Relaxed structures from a DFT study of these cases:
- a top La atom (originally bonded to 6 O) carrying 3 Cl and 1 PEt3 (the surface has 3 H on its O atoms) on bare hexagonal La2O3(0001)
- a top La atom (originally bonded to 6 O) carrying 3 Cl (the surface has 3 H on its O atoms) on bare hexagonal La2O3(0001)
- the etch reaction 1/2 La2O3(s) + 3 HCl(g) + PEt3(g) → LaCl3(PEt3)(g) + 1.5 H2O(g) of bulk La2O3 (P-3m1)
- the reaction La* + 3 HCl(g) + PEt3(g) → La vacancy holding 3 H + LaCl3(PEt3)(g) at a top La atom (originally bonded to 6 O) on bare hexagonal La2O3(0001)
- the reaction LaCl3* + PEt3(g) → LaCl3(PEt3)* at a top La atom (originally bonded to 6 O) on bare hexagonal La2O3(0001)
- the reaction LaCl3(PEt3)* + 3 H* (on O) → La vacancy holding 3 H + LaCl3(PEt3)(g) at a top La atom (originally bonded to 6 O) on bare hexagonal La2O3(0001)

They can include metastable forms and reference structures, such as a clean host or a free molecule. Learned potentials proposed many of the starting structures, and made any amorphous part.

A slab (Cl3H3La36O54), relaxed in r2SCAN+rVV10 with the first 45 atoms held:
96
Lattice="11.7859 0 0 -5.893 10.2069 0 0 0 30" pbc="T T F"
O 1.963 1.134 6
O 5.891 1.134 6
O 9.82 1.134 6
O -0.001 4.536 6
O 3.927 4.536 6
O 7.856 4.536 6
O -1.966 7.938 6
O 1.963 7.938 6
O 5.891 7.938 6
La -0.001 2.267 6.603
La 3.928 2.267 6.603
La 7.856 2.267 6.603
La -1.965 5.67 6.603
La 1.963 5.67 6.603
La 5.892 5.67 6.603
La -3.93 9.072 6.603
La -0.001 9.072 6.603
La 3.928 9.072 6.603
O 3.926 0 8.106
O 7.855 0 8.106
O 11.784 0 8.106
O 1.962 3.402 8.106
O 5.891 3.402 8.106
O 9.819 3.402 8.106
O -0.002 6.805 8.106
O 3.926 6.805 8.106
O 7.855 6.805 8.106
La 1.96 1.131 9.585
La 5.888 1.131 9.585
La 9.817 1.131 9.585
La -0.005 4.533 9.585
La 3.924 4.533 9.585
La 7.853 4.533 9.585
La -1.969 7.936 9.585
La 1.96 7.936 9.585
La 5.888 7.936 9.585
O -0.004 2.265 10.241
O 3.924 2.265 10.241
O 7.853 2.265 10.241
O -1.968 5.668 10.241
O 1.96 5.668 10.241
O 5.889 5.668 10.241
O -3.933 9.07 10.241
O -0.004 9.07 10.241
O 3.924 9.07 10.241
O 1.949 1.144 11.96
O 5.893 1.09 11.99
O 9.851 1.101 12.043
O -0.05 4.449 11.98
O 3.943 4.546 12.039
O -1.883 7.971 12.034
O 1.943 7.978 12.145
O 7.817 4.611 12.218
O 5.83 7.943 12.224
La 7.845 2.261 12.645
La 0.02 2.226 12.694
La 3.915 2.24 12.69
La 1.881 5.608 12.733
La -1.895 5.717 12.701
La 5.817 5.68 12.7
La -3.882 9.114 12.724
La 0.001 9.113 12.76
La 3.878 9.117 12.8
O 0.31 0.11 14.215
O -3.578 7.063 14.24
O 3.779 0.28 14.258
O 7.873 0.584 14.263
O 5.763 3.02 14.319
O 2.157 3.315 14.308
O 9.767 3.303 14.299
O -0.032 6.232 14.314
O 3.295 6.4 14.432
O 5.934 5.736 15.228
O 0.083 8.923 15.279
O 3.959 9.028 15.34
La 7.899 4.565 15.353
La 5.958 1.029 15.645
La 3.971 4.52 15.645
La 1.917 1.128 15.737
La 9.759 1.129 15.737
La 6.032 8.016 15.688
La -0.206 4.504 15.941
La -1.975 7.844 15.862
La 2.017 7.74 15.957
O -0.086 2.195 16.375
O -2.219 5.557 16.368
O -3.892 9.095 16.471
O 7.761 2.592 16.68
O 1.967 5.168 16.832
O 4.012 2.194 16.855
H 7.803 2.348 17.611
H 3.987 2.233 17.817
H 1.971 5.427 17.762
Cl 4.4 6.789 17.776
Cl 2.05 10.076 17.777
Cl -0.056 7.09 17.985

A slab (Cl3H3La36O54), relaxed in r2SCAN+rVV10 with the first 45 atoms held:
96
Lattice="11.7859 0 0 -5.893 10.2069 0 0 0 30" pbc="T T F"
O 1.963 1.134 6
O 5.891 1.134 6
O 9.82 1.134 6
O -0.001 4.536 6
O 3.927 4.536 6
O 7.856 4.536 6
O -1.966 7.938 6
O 1.963 7.938 6
O 5.891 7.938 6
La -0.001 2.267 6.603
La 3.928 2.267 6.603
La 7.856 2.267 6.603
La -1.965 5.67 6.603
La 1.963 5.67 6.603
La 5.892 5.67 6.603
La -3.93 9.072 6.603
La -0.001 9.072 6.603
La 3.928 9.072 6.603
O 3.926 0 8.106
O 7.855 0 8.106
O 11.784 0 8.106
O 1.962 3.402 8.106
O 5.891 3.402 8.106
O 9.819 3.402 8.106
O -0.002 6.805 8.106
O 3.926 6.805 8.106
O 7.855 6.805 8.106
La 1.96 1.131 9.585
La 5.888 1.131 9.585
La 9.817 1.131 9.585
La -0.005 4.533 9.585
La 3.924 4.533 9.585
La 7.853 4.533 9.585
La -1.969 7.936 9.585
La 1.96 7.936 9.585
La 5.888 7.936 9.585
O -0.004 2.265 10.241
O 3.924 2.265 10.241
O 7.853 2.265 10.241
O -1.968 5.668 10.241
O 1.96 5.668 10.241
O 5.889 5.668 10.241
O -3.933 9.07 10.241
O -0.004 9.07 10.241
O 3.924 9.07 10.241
O 1.929 1.111 11.959
O 9.831 1.128 12.035
O 0.036 4.548 11.987
O 3.865 4.605 12.032
O 5.978 7.932 11.987
O -1.968 8.004 12.041
O 1.935 7.894 12.13
O 7.767 4.46 12.23
O 5.94 1.075 12.264
La 7.924 2.19 12.715
La 0.018 2.289 12.685
La 3.84 2.296 12.728
La -1.967 5.657 12.656
La 5.806 5.716 12.676
La 4 9.03 12.745
La -3.924 9.115 12.692
La 1.917 5.642 12.775
La -0.007 8.99 12.787
O 1.894 3.166 14.188
O -1.697 3.549 14.197
O -0.551 6.567 14.241
O 0.02 0.056 14.303
O 3.672 0.354 14.288
O -3.844 6.832 14.296
O 4.37 6.973 14.311
O 5.394 3.503 14.356
O 2.595 9.864 14.418
O 7.755 2.276 15.248
La 7.758 4.567 15.343
O 1.974 5.837 15.303
O -0.01 9.148 15.33
La 5.762 1.209 15.621
La 1.815 1.106 15.725
La 9.821 1.215 15.731
La -0.012 4.563 15.675
La -1.951 7.88 15.736
La 3.972 4.745 15.802
La 6.022 7.848 15.875
La 2.048 8.104 15.972
O 6.076 5.585 16.334
O -0.038 2.35 16.419
O -3.845 9.051 16.383
O -2.249 5.404 16.67
O 3.857 2.346 16.839
O 4.287 9.293 16.826
H -2.062 5.555 17.603
Cl 7.533 0.432 17.787
H 3.876 2.344 17.804
Cl -0.012 6.974 17.785
H 4.121 9.143 17.765
Cl 3.616 6.59 18.024

A slab (Cl3H3La36O54), relaxed in r2SCAN+rVV10 with the first 45 atoms held:
96
Lattice="11.7859 0 0 -5.893 10.2069 0 0 0 30" pbc="T T F"
O 1.963 1.134 6
O 5.891 1.134 6
O 9.82 1.134 6
O -0.001 4.536 6
O 3.927 4.536 6
O 7.856 4.536 6
O -1.966 7.938 6
O 1.963 7.938 6
O 5.891 7.938 6
La -0.001 2.267 6.603
La 3.928 2.267 6.603
La 7.856 2.267 6.603
La -1.965 5.67 6.603
La 1.963 5.67 6.603
La 5.892 5.67 6.603
La -3.93 9.072 6.603
La -0.001 9.072 6.603
La 3.928 9.072 6.603
O 3.926 0 8.106
O 7.855 0 8.106
O 11.784 0 8.106
O 1.962 3.402 8.106
O 5.891 3.402 8.106
O 9.819 3.402 8.106
O -0.002 6.805 8.106
O 3.926 6.805 8.106
O 7.855 6.805 8.106
La 1.96 1.131 9.585
La 5.888 1.131 9.585
La 9.817 1.131 9.585
La -0.005 4.533 9.585
La 3.924 4.533 9.585
La 7.853 4.533 9.585
La -1.969 7.936 9.585
La 1.96 7.936 9.585
La 5.888 7.936 9.585
O -0.004 2.265 10.241
O 3.924 2.265 10.241
O 7.853 2.265 10.241
O -1.968 5.668 10.241
O 1.96 5.668 10.241
O 5.889 5.668 10.241
O -3.933 9.07 10.241
O -0.004 9.07 10.241
O 3.924 9.07 10.241
O 1.967 1.142 11.948
O 5.864 1.114 12.029
O 9.82 1.093 11.989
O -0.021 4.534 12.033
O 3.975 4.485 11.975
O 5.797 7.972 12.03
O 1.983 7.953 12.124
O 7.863 4.581 12.349
O -1.906 7.943 12.252
La 7.874 2.205 12.646
La 0.01 2.233 12.69
La 3.896 2.245 12.695
La 2.023 5.61 12.711
La -1.884 5.682 12.732
La 5.808 5.749 12.705
La -3.989 9.112 12.715
La 0.079 9.122 12.794
La 3.893 9.118 12.79
O 7.811 0.362 14.09
O 7.515 7.162 14.229
O 0.218 0.234 14.255
O 3.605 0.239 14.313
O -1.735 3.021 14.303
O 3.892 6.291 14.313
O 5.653 3.24 14.367
O 1.86 3.276 14.351
O 0.575 6.37 14.404
La 7.778 4.453 15.327
O -2.063 5.701 15.261
O -0.067 8.988 15.323
O 3.857 8.953 15.316
La 1.908 1.075 15.719
La 6.01 1.089 15.716
La 9.658 1.07 15.719
La -0.083 4.514 15.659
La -2.135 7.988 15.694
La 4.097 4.564 15.868
La 1.9 7.743 15.917
La 5.901 7.868 15.858
O 7.841 2.402 16.196
O 6.098 5.553 16.264
O -3.979 9.095 16.525
O 1.936 5.145 16.825
O 3.993 2.145 16.871
O -0.136 2.183 16.877
H 1.942 5.443 17.742
H 3.995 2.134 17.835
H -0.123 2.219 17.84
Cl -0.48 6.773 17.77
Cl 1.83 10.004 17.763
Cl 3.97 7.029 17.956

A slab (Cl3H3La36O54), relaxed in r2SCAN+rVV10 with the first 45 atoms held:
96
Lattice="11.7859 0 0 -5.893 10.2069 0 0 0 30" pbc="T T F"
O 1.963 1.134 6
O 5.891 1.134 6
O 9.82 1.134 6
O -0.001 4.536 6
O 3.927 4.536 6
O 7.856 4.536 6
O -1.966 7.938 6
O 1.963 7.938 6
O 5.891 7.938 6
La -0.001 2.267 6.603
La 3.928 2.267 6.603
La 7.856 2.267 6.603
La -1.965 5.67 6.603
La 1.963 5.67 6.603
La 5.892 5.67 6.603
La -3.93 9.072 6.603
La -0.001 9.072 6.603
La 3.928 9.072 6.603
O 3.926 0 8.106
O 7.855 0 8.106
O 11.784 0 8.106
O 1.962 3.402 8.106
O 5.891 3.402 8.106
O 9.819 3.402 8.106
O -0.002 6.805 8.106
O 3.926 6.805 8.106
O 7.855 6.805 8.106
La 1.96 1.131 9.585
La 5.888 1.131 9.585
La 9.817 1.131 9.585
La -0.005 4.533 9.585
La 3.924 4.533 9.585
La 7.853 4.533 9.585
La -1.969 7.936 9.585
La 1.96 7.936 9.585
La 5.888 7.936 9.585
O -0.004 2.265 10.241
O 3.924 2.265 10.241
O 7.853 2.265 10.241
O -1.968 5.668 10.241
O 1.96 5.668 10.241
O 5.889 5.668 10.241
O -3.933 9.07 10.241
O -0.004 9.07 10.241
O 3.924 9.07 10.241
O 1.921 1.118 11.974
O 0.032 4.527 11.985
O 3.853 4.612 12.025
O 5.963 7.945 11.988
O -1.991 8.004 12.033
O 9.856 1.107 12.051
O 1.952 7.901 12.115
O 7.794 4.466 12.178
O 5.965 1.08 12.32
La 7.95 2.217 12.716
La 0.016 2.3 12.697
La 3.859 2.306 12.717
La -1.949 5.665 12.654
La 5.827 5.697 12.668
La 3.988 9.02 12.726
La -3.927 9.114 12.68
La 1.888 5.656 12.775
La -0.013 8.954 12.821
O -1.739 3.503 14.127
O -0.424 6.671 14.074
O 2.013 3.192 14.215
O 3.691 0.41 14.294
O 5.424 3.613 14.35
O 7.787 6.818 14.286
O 4.431 6.853 14.377
O -5.857 10.147 14.362
O 2.642 9.796 14.473
O 7.766 2.262 15.241
O 1.932 5.853 15.324
La 7.877 4.569 15.369
O -0.004 9.153 15.385
La 5.768 1.2 15.615
La 1.86 1.123 15.722
La -0.092 4.605 15.732
La 3.871 4.711 15.698
La 9.815 1.172 15.751
La -1.928 7.8 15.803
La 6.056 7.954 15.769
La 2.034 8.095 16.043
O -2.151 5.514 16.272
O -0.046 2.342 16.353
O -3.817 9.057 16.376
O 6.154 5.55 16.699
O 3.866 2.353 16.838
O 4.289 9.238 16.881
H 5.85 5.668 17.609
Cl 7.558 0.469 17.805
H 3.896 2.384 17.801
Cl 0.029 6.975 17.828
H 4.168 9.118 17.83
Cl 3.626 6.417 18.068

A slab (Cl3H3La36O54), relaxed in r2SCAN+rVV10 with the first 45 atoms held:
96
Lattice="11.7859 0 0 -5.893 10.2069 0 0 0 30" pbc="T T F"
O 1.963 1.134 6
O 5.891 1.134 6
O 9.82 1.134 6
O -0.001 4.536 6
O 3.927 4.536 6
O 7.856 4.536 6
O -1.966 7.938 6
O 1.963 7.938 6
O 5.891 7.938 6
La -0.001 2.267 6.603
La 3.928 2.267 6.603
La 7.856 2.267 6.603
La -1.965 5.67 6.603
La 1.963 5.67 6.603
La 5.892 5.67 6.603
La -3.93 9.072 6.603
La -0.001 9.072 6.603
La 3.928 9.072 6.603
O 3.926 0 8.106
O 7.855 0 8.106
O 11.784 0 8.106
O 1.962 3.402 8.106
O 5.891 3.402 8.106
O 9.819 3.402 8.106
O -0.002 6.805 8.106
O 3.926 6.805 8.106
O 7.855 6.805 8.106
La 1.96 1.131 9.585
La 5.888 1.131 9.585
La 9.817 1.131 9.585
La -0.005 4.533 9.585
La 3.924 4.533 9.585
La 7.853 4.533 9.585
La -1.969 7.936 9.585
La 1.96 7.936 9.585
La 5.888 7.936 9.585
O -0.004 2.265 10.241
O 3.924 2.265 10.241
O 7.853 2.265 10.241
O -1.968 5.668 10.241
O 1.96 5.668 10.241
O 5.889 5.668 10.241
O -3.933 9.07 10.241
O -0.004 9.07 10.241
O 3.924 9.07 10.241
O 5.866 1.154 11.945
O 1.977 1.123 11.967
O 9.814 1.07 11.978
O -1.974 7.986 11.99
O 2.016 7.902 12.122
O 5.845 7.93 12.08
O 7.904 4.527 12.19
O 3.923 4.606 12.246
O -0.044 4.557 12.251
La 0.007 2.169 12.702
La 3.922 2.21 12.703
La 7.84 2.168 12.704
La 1.901 5.663 12.737
La 5.983 5.692 12.685
La -3.933 9.09 12.744
La -0.017 9.124 12.739
La 3.94 9.117 12.736
La -1.992 5.821 12.75
O -3.879 7.027 14.119
O 0.097 0.152 14.162
O 4.009 0.151 14.21
O 7.61 0.174 14.322
O 9.703 2.788 14.329
O 5.979 3.017 14.32
O 1.93 3.06 14.267
O -0.083 7.454 14.418
O 5.66 5.668 15.062
O 3.908 8.583 15.128
O -1.893 5.384 15.195
O 2.074 5.69 15.173
La 7.811 4.474 15.47
La 0.037 4.26 15.621
La 9.881 0.951 15.677
La 3.891 4.355 15.701
La 1.987 1.077 15.774
La 5.828 1.112 15.756
La -2.06 7.668 15.904
La 6.033 7.783 15.891
La 1.811 7.876 15.929
O -3.902 9.072 16.308
O -0.04 2.152 16.44
O 3.925 2.24 16.492
O 7.805 2.459 16.735
O -0.301 9.138 16.869
O 7.803 6.248 17.084
H 7.931 2.136 17.636
Cl 4.037 6.452 17.73
Cl -0.039 6.161 17.775
H -0.123 9.1 17.816
H 7.784 6.215 18.045
Cl 2.624 9.929 17.961

A slab (Cl3H3La36O54), relaxed in r2SCAN+rVV10 with the first 45 atoms held:
96
Lattice="11.7859 0 0 -5.893 10.2069 0 0 0 30" pbc="T T F"
O 1.963 1.134 6
O 5.891 1.134 6
O 9.82 1.134 6
O -0.001 4.536 6
O 3.927 4.536 6
O 7.856 4.536 6
O -1.966 7.938 6
O 1.963 7.938 6
O 5.891 7.938 6
La -0.001 2.267 6.603
La 3.928 2.267 6.603
La 7.856 2.267 6.603
La -1.965 5.67 6.603
La 1.963 5.67 6.603
La 5.892 5.67 6.603
La -3.93 9.072 6.603
La -0.001 9.072 6.603
La 3.928 9.072 6.603
O 3.926 0 8.106
O 7.855 0 8.106
O 11.784 0 8.106
O 1.962 3.402 8.106
O 5.891 3.402 8.106
O 9.819 3.402 8.106
O -0.002 6.805 8.106
O 3.926 6.805 8.106
O 7.855 6.805 8.106
La 1.96 1.131 9.585
La 5.888 1.131 9.585
La 9.817 1.131 9.585
La -0.005 4.533 9.585
La 3.924 4.533 9.585
La 7.853 4.533 9.585
La -1.969 7.936 9.585
La 1.96 7.936 9.585
La 5.888 7.936 9.585
O -0.004 2.265 10.241
O 3.924 2.265 10.241
O 7.853 2.265 10.241
O -1.968 5.668 10.241
O 1.96 5.668 10.241
O 5.889 5.668 10.241
O -3.933 9.07 10.241
O -0.004 9.07 10.241
O 3.924 9.07 10.241
O 1.972 1.095 11.978
O 5.873 1.135 11.959
O 9.811 1.115 11.979
O 1.988 7.918 12.049
O -1.969 7.968 12.003
O 5.873 7.954 12.036
O 7.864 4.528 12.146
O -0.02 4.569 12.273
O 3.929 4.596 12.347
La 0.017 2.185 12.683
La 3.912 2.186 12.695
La 7.837 2.193 12.684
La 1.918 5.717 12.747
La 5.988 5.749 12.735
La -2.024 5.779 12.744
La -0.01 9.097 12.714
La 3.936 9.107 12.719
La -3.935 9.052 12.761
O -3.882 6.963 14.03
O 4.052 0.072 14.225
O -0.072 0.179 14.198
O 9.66 2.925 14.32
O 1.943 2.963 14.25
O 6.008 2.958 14.338
O 7.765 0.117 14.378
O 0.008 7.446 14.424
O 3.915 7.897 14.765
O -1.901 5.468 15.225
O 2.009 5.568 15.206
O 5.791 5.564 15.171
La 7.844 4.46 15.55
La 9.894 1.054 15.612
La 0.027 4.314 15.615
La 3.915 4.276 15.595
La 5.813 1.055 15.706
La 1.933 1.081 15.788
La -2.047 7.719 15.855
La 1.886 7.772 15.898
La 5.926 7.701 16.026
O -3.957 9.039 16.147
O -0.05 2.214 16.437
O 3.923 2.181 16.457
O 7.853 2.302 16.785
O -0.14 9.15 16.926
O 7.85 6.302 17.126
H 7.953 2.19 17.737
Cl 4.005 6.084 17.787
Cl -0.081 6.207 17.796
Cl 3.784 9.405 17.767
H -0.106 8.922 17.862
H 7.914 6.286 18.085

A slab (Cl3H3La36O54), relaxed in r2SCAN+rVV10 with the first 45 atoms held:
96
Lattice="11.7859 0 0 -5.893 10.2069 0 0 0 30" pbc="T T F"
O 1.963 1.134 6
O 5.891 1.134 6
O 9.82 1.134 6
O -0.001 4.536 6
O 3.927 4.536 6
O 7.856 4.536 6
O -1.966 7.938 6
O 1.963 7.938 6
O 5.891 7.938 6
La -0.001 2.267 6.603
La 3.928 2.267 6.603
La 7.856 2.267 6.603
La -1.965 5.67 6.603
La 1.963 5.67 6.603
La 5.892 5.67 6.603
La -3.93 9.072 6.603
La -0.001 9.072 6.603
La 3.928 9.072 6.603
O 3.926 0 8.106
O 7.855 0 8.106
O 11.784 0 8.106
O 1.962 3.402 8.106
O 5.891 3.402 8.106
O 9.819 3.402 8.106
O -0.002 6.805 8.106
O 3.926 6.805 8.106
O 7.855 6.805 8.106
La 1.96 1.131 9.585
La 5.888 1.131 9.585
La 9.817 1.131 9.585
La -0.005 4.533 9.585
La 3.924 4.533 9.585
La 7.853 4.533 9.585
La -1.969 7.936 9.585
La 1.96 7.936 9.585
La 5.888 7.936 9.585
O -0.004 2.265 10.241
O 3.924 2.265 10.241
O 7.853 2.265 10.241
O -1.968 5.668 10.241
O 1.96 5.668 10.241
O 5.889 5.668 10.241
O -3.933 9.07 10.241
O -0.004 9.07 10.241
O 3.924 9.07 10.241
O 1.96 1.122 11.987
O 7.854 4.429 12.017
O 0.092 4.59 12.034
O 3.885 4.577 12.029
O 5.938 1.123 12.076
O 9.761 1.084 12.121
O -2.092 7.973 12.081
O 5.909 7.963 12.121
O 2.003 7.931 12.169
La -1.963 5.633 12.641
La 0.017 2.293 12.689
La 3.901 2.278 12.719
La 7.851 2.256 12.704
La 5.916 5.621 12.695
La -0.088 9.028 12.726
La 1.983 5.672 12.77
La 3.986 9.05 12.773
La -3.972 9.166 12.758
O 0.024 0.396 14.171
O -1.699 3.607 14.179
O -0.448 6.831 14.209
O 4.014 0.367 14.332
O 2.085 3.184 14.286
O 7.929 6.283 14.293
O 5.528 3.428 14.393
O 4.518 6.443 14.391
O 0.96 9.613 14.724
O 7.947 2.107 15.2
O -3.997 8.89 15.349
O 3.775 9.03 15.259
O 1.913 5.852 15.497
La 8.004 4.408 15.628
La -0.051 4.553 15.644
La -2.114 7.647 15.59
La 5.83 1.18 15.695
La 3.88 4.605 15.706
La 1.819 1.057 15.767
La 10.053 1.112 15.811
La 5.774 7.866 15.864
La 1.878 8.086 16.11
O 0.056 2.442 16.437
O -2.003 5.545 16.513
O 6.135 5.437 16.811
O 3.813 2.318 16.906
O 5.919 9.905 17.179
Cl -0.723 9.073 17.621
H 5.901 5.551 17.739
Cl 8.129 0.404 17.865
H 3.828 2.246 17.867
Cl 3.785 6.853 17.981
H 5.675 10.09 18.091

A slab (C6Cl3H18La36O54P), relaxed in r2SCAN+rVV10 with the first 45 atoms held:
118
Lattice="11.7859 0 0 -5.893 10.2069 0 0 0 30" pbc="T T F"
O 1.963 1.134 6
O 5.891 1.134 6
O 9.82 1.134 6
O -0.001 4.536 6
O 3.927 4.536 6
O 7.856 4.536 6
O -1.966 7.938 6
O 1.963 7.938 6
O 5.891 7.938 6
La -0.001 2.267 6.603
La 3.928 2.267 6.603
La 7.856 2.267 6.603
La -1.965 5.67 6.603
La 1.963 5.67 6.603
La 5.892 5.67 6.603
La -3.93 9.072 6.603
La -0.001 9.072 6.603
La 3.928 9.072 6.603
O 3.926 0 8.106
O 7.855 0 8.106
O 11.784 0 8.106
O 1.962 3.402 8.106
O 5.891 3.402 8.106
O 9.819 3.402 8.106
O -0.002 6.805 8.106
O 3.926 6.805 8.106
O 7.855 6.805 8.106
La 1.96 1.131 9.585
La 5.888 1.131 9.585
La 9.817 1.131 9.585
La -0.005 4.533 9.585
La 3.924 4.533 9.585
La 7.853 4.533 9.585
La -1.969 7.936 9.585
La 1.96 7.936 9.585
La 5.888 7.936 9.585
O -0.004 2.265 10.241
O 3.924 2.265 10.241
O 7.853 2.265 10.241
O -1.968 5.668 10.241
O 1.96 5.668 10.241
O 5.889 5.668 10.241
O -3.933 9.07 10.241
O -0.004 9.07 10.241
O 3.924 9.07 10.241
O 1.945 1.082 11.999
O 5.893 1.145 12.002
O 9.795 1.091 11.964
O 7.905 4.521 12.004
O 5.893 7.987 12.025
O 3.866 4.515 12.09
O 0.024 4.601 12.174
O 1.925 7.935 12.247
O -1.93 7.956 12.234
La 3.867 2.207 12.63
La 5.908 5.668 12.642
La -0.027 2.201 12.724
La 7.889 2.256 12.682
La -2.014 5.655 12.681
La 2.001 5.661 12.775
La -3.978 9.092 12.813
La 3.989 9.1 12.762
La -0.014 9.193 12.822
O 11.592 0.111 14.004
O 4.053 0.335 14.154
O 2.031 3.142 14.233
O 9.8 3.142 14.232
O 7.532 6.527 14.173
O 4.4 6.586 14.26
O 7.793 0.68 14.433
O 6.046 3.575 14.462
O -1.643 5.817 15.072
O 0.1 8.691 15.326
La 3.819 4.436 15.421
O 1.741 5.769 15.378
O -3.974 9.055 15.397
La 8.034 4.623 15.471
La 5.728 1.005 15.724
La 5.884 7.817 15.658
La 2.136 1.132 15.795
La 9.839 1.121 15.766
La -0.095 4.3 15.866
O 3.888 8.991 15.938
La -2.055 7.926 16.033
O 0.135 2.063 16.401
O 3.989 2.453 16.386
La 1.968 7.851 16.417
O 9.402 3.418 17.021
O 7.721 6.528 17.01
O -1.908 9.986 17.266
Cl 4.505 6.071 17.665
Cl 7.659 0.607 17.82
H 7.585 6.349 17.945
H 9.385 3.357 17.98
Cl -0.299 6.389 17.983
H 4.126 0.221 18.108
H 4.802 9.313 18.359
C 4.827 9.54 19.43
H -0.24 9.145 19.519
H 10.155 0.258 19.57
P 2.509 7.947 19.713
H 5.861 9.732 19.725
H 2.856 5.607 19.987
H 4.832 7.485 20.094
C 4.23 8.387 20.232
H 1.214 6.052 20.378
H 1.861 10.112 20.485
C 2.257 6.323 20.557
C 0.027 8.981 20.565
H -0.334 7.987 20.838
C 1.533 9.108 20.763
H -0.507 9.712 21.175
H 4.235 8.622 21.301
H 1.806 8.958 21.813
C 2.594 6.237 22.042
H 3.641 6.474 22.235
H 2.414 5.225 22.414
H 1.981 6.914 22.639

A slab (C6Cl3H18La36O54P), relaxed in r2SCAN+rVV10 with the first 45 atoms held:
118
Lattice="11.7859 0 0 -5.893 10.2069 0 0 0 30" pbc="T T F"
O 1.963 1.134 6
O 5.891 1.134 6
O 9.82 1.134 6
O -0.001 4.536 6
O 3.927 4.536 6
O 7.856 4.536 6
O -1.966 7.938 6
O 1.963 7.938 6
O 5.891 7.938 6
La -0.001 2.267 6.603
La 3.928 2.267 6.603
La 7.856 2.267 6.603
La -1.965 5.67 6.603
La 1.963 5.67 6.603
La 5.892 5.67 6.603
La -3.93 9.072 6.603
La -0.001 9.072 6.603
La 3.928 9.072 6.603
O 3.926 0 8.106
O 7.855 0 8.106
O 11.784 0 8.106
O 1.962 3.402 8.106
O 5.891 3.402 8.106
O 9.819 3.402 8.106
O -0.002 6.805 8.106
O 3.926 6.805 8.106
O 7.855 6.805 8.106
La 1.96 1.131 9.585
La 5.888 1.131 9.585
La 9.817 1.131 9.585
La -0.005 4.533 9.585
La 3.924 4.533 9.585
La 7.853 4.533 9.585
La -1.969 7.936 9.585
La 1.96 7.936 9.585
La 5.888 7.936 9.585
O -0.004 2.265 10.241
O 3.924 2.265 10.241
O 7.853 2.265 10.241
O -1.968 5.668 10.241
O 1.96 5.668 10.241
O 5.889 5.668 10.241
O -3.933 9.07 10.241
O -0.004 9.07 10.241
O 3.924 9.07 10.241
O 1.943 1.081 11.999
O 5.891 1.144 12.003
O 9.799 1.093 11.963
O 7.902 4.521 12.002
O 5.897 7.988 12.021
O 3.87 4.518 12.099
O 0.022 4.6 12.174
O 1.925 7.937 12.241
O -1.931 7.954 12.232
La 3.866 2.206 12.627
La 5.911 5.674 12.646
La -0.026 2.202 12.72
La 7.888 2.254 12.682
La -2.017 5.654 12.684
La 1.998 5.663 12.77
La -3.977 9.091 12.818
La 3.99 9.1 12.756
La -0.015 9.19 12.819
O 11.594 0.103 14.007
O 4.042 0.331 14.145
O 2.027 3.146 14.23
O 9.794 3.148 14.226
O 7.534 6.52 14.183
O 4.405 6.613 14.265
O 7.806 0.654 14.42
O 6.055 3.566 14.463
O -1.638 5.824 15.075
O 1.747 5.787 15.349
O 0.095 8.697 15.334
La 3.819 4.436 15.406
O -3.968 9.045 15.412
La 8.041 4.62 15.481
La 5.728 1.006 15.71
La 5.881 7.82 15.682
La 2.138 1.127 15.794
La 9.849 1.133 15.76
La -0.08 4.304 15.854
La -2.05 7.921 16.05
O 3.903 9.012 16.005
O 0.144 2.062 16.395
O 3.988 2.452 16.37
La 1.975 7.856 16.405
O 9.466 3.466 17.014
O 7.707 6.518 17.028
O -1.89 9.988 17.273
Cl 4.418 6.066 17.661
Cl 7.67 0.79 17.81
H 9.443 3.392 17.973
H 7.576 6.339 17.965
Cl -0.23 6.367 17.981
H 4.146 0.234 18.109
H 5.026 9.137 18.357
C 5.192 8.996 19.43
H 5.519 7.966 19.583
P 2.427 8.302 19.708
H -0.628 8.677 19.665
H 6 9.661 19.744
H 9.505 0.135 20.008
C 3.908 9.305 20.192
H 1.829 6.07 20.313
H 3.556 6.27 20.256
H 7.078 0.025 20.354
C 2.642 6.722 20.647
C -0.228 8.635 20.679
C 1.183 9.207 20.731
H -0.257 7.589 20.988
H -0.895 9.199 21.335
H 4.066 9.21 21.271
H 1.551 9.245 21.762
C 2.677 6.792 22.169
H 3.459 7.464 22.531
H 2.88 5.805 22.589
H 1.728 7.134 22.584
